Relaxed structures: Fm-3m Al(111) on P63/mmc TlInS2(0001)

7 cells of Al(111) on 4 of TlInS2(0001), with [3-1-2] along [11-20]; the film is strained by +3.3% and +3.3% in the plane and −2.4% along its normal. The learned potential PET-MAD placed the film on the substrate, for up to three pairs of terminations. DFT then relaxed up to 6 Å on each side of the interface, with the rest of the substrate held and the rest of the film rigid, and the same atoms of each slab alone.

The interface (Al42In12S24Tl12), relaxed in r2SCAN+rVV10:
90
Lattice="-7.6843 0 0 3.8422 -6.6548 0 0 0 50.4" pbc="T T F"
Tl -1.889 -5.525 7.386
Tl -3.81 -2.198 7.386
S -3.827 -4.425 9.325
S -5.748 -1.098 9.325
S -0.015 -4.443 9.362
S -1.936 -1.115 9.362
In 0.019 -6.643 10.782
In -1.902 -3.315 10.782
In 1.902 -3.336 10.784
In -0.019 -0.008 10.784
S -1.944 -5.557 12.223
S 1.937 -5.534 12.227
S -3.865 -2.229 12.223
S 0.016 -2.207 12.227
Tl -3.842 -4.436 14.5
Tl 0 -4.436 14.5
Tl -5.763 -1.109 14.5
Tl -1.921 -1.109 14.5
S -1.921 -5.546 16.773
S 1.921 -5.546 16.773
S -3.842 -2.218 16.773
S 0 -2.218 16.773
In -1.921 -3.327 18.216
In 1.921 -3.327 18.216
In -3.842 0 18.216
In 0 0 18.216
S -3.842 -4.436 19.66
S 0 -4.436 19.66
S -5.763 -1.109 19.66
S -1.921 -1.109 19.66
Tl -1.921 -5.546 21.933
Tl 1.921 -5.546 21.933
Tl -3.842 -2.218 21.933
Tl 0 -2.218 21.933
S -3.837 -4.429 24.204
S -0.008 -4.441 24.197
S -5.754 -1.103 24.208
S -1.934 -1.114 24.204
In 0.007 -6.646 25.626
In -1.915 -3.324 25.628
In 1.902 -3.335 25.663
In -0.016 -0.008 25.661
S -1.927 -5.545 27.101
S 1.921 -5.544 27.082
S -3.853 -2.222 27.115
S -0.006 -2.218 27.073
Tl -3.898 -4.46 28.911
Tl -5.864 -1.151 28.991
Al 1.245 -5.656 31.742
Al -0.934 -3.73 31.731
Al -0.412 -0.887 31.747
Al -1.468 -6.557 31.782
Al -3.674 -4.703 31.787
Al -5.89 -2.829 31.77
Al -3.129 -1.835 31.758
Al 0.691 -4.06 34.05
Al -6.438 -1.208 34.048
Al 2.884 -5.965 34.063
Al -2.037 -5.003 34.07
Al -4.238 -3.108 34.063
Al -1.493 -2.154 34.05
Al -3.684 -0.253 34.062
Al -3.156 -6.27 36.326
Al -0.412 -5.32 36.326
Al 2.332 -4.369 36.326
Al -2.607 -3.418 36.326
Al 0.137 -2.467 36.326
Al -4.803 -1.517 36.326
Al -2.059 -0.566 36.326
Al -1.51 -6.587 38.569
Al 1.235 -5.636 38.569
Al -3.705 -4.686 38.569
Al -0.961 -3.735 38.569
Al -5.901 -2.784 38.569
Al -3.156 -1.834 38.569
Al -0.412 -0.883 38.569
Al 2.883 -5.954 40.805
Al -2.057 -5.003 40.805
Al 0.688 -4.052 40.805
Al -4.252 -3.102 40.805
Al -1.508 -2.151 40.805
Al -6.448 -1.2 40.805
Al -3.703 -0.249 40.805
Al -3.161 -6.271 43.078
Al -0.416 -5.321 43.078
Al 2.328 -4.37 43.078
Al -2.612 -3.419 43.078
Al 0.132 -2.469 43.078
Al -4.808 -1.518 43.078
Al -2.063 -0.567 43.078

The strained slab of Fm-3m Al(111) alone (Al42), relaxed in r2SCAN+rVV10:
42
Lattice="-7.6843 0 0 3.8422 -6.6548 0 0 0 25.6" pbc="T T F"
Al -1.473 -6.607 7.108
Al 1.271 -5.657 7.108
Al -3.669 -4.706 7.108
Al -0.924 -3.755 7.108
Al -5.864 -2.804 7.108
Al -3.12 -1.854 7.108
Al -0.376 -0.903 7.108
Al 2.899 -5.969 9.41
Al -2.041 -5.018 9.41
Al 0.703 -4.067 9.41
Al -4.237 -3.117 9.41
Al -1.492 -2.166 9.41
Al -6.432 -1.215 9.41
Al -3.688 -0.265 9.41
Al -3.145 -6.279 11.679
Al -0.401 -5.329 11.679
Al 2.344 -4.378 11.679
Al -2.596 -3.427 11.679
Al 0.148 -2.476 11.679
Al -4.792 -1.526 11.679
Al -2.047 -0.575 11.679
Al -1.498 -6.596 13.921
Al 1.246 -5.645 13.921
Al -3.694 -4.695 13.921
Al -0.949 -3.744 13.921
Al -5.889 -2.793 13.921
Al -3.145 -1.843 13.921
Al -0.401 -0.892 13.921
Al 2.895 -5.963 16.157
Al -2.045 -5.012 16.157
Al 0.699 -4.061 16.157
Al -4.241 -3.11 16.157
Al -1.496 -2.16 16.157
Al -6.436 -1.209 16.157
Al -3.692 -0.259 16.157
Al -3.15 -6.28 18.431
Al -0.405 -5.33 18.431
Al 2.339 -4.379 18.431
Al -2.601 -3.428 18.431
Al 0.144 -2.478 18.431
Al -4.796 -1.527 18.431
Al -2.052 -0.576 18.431
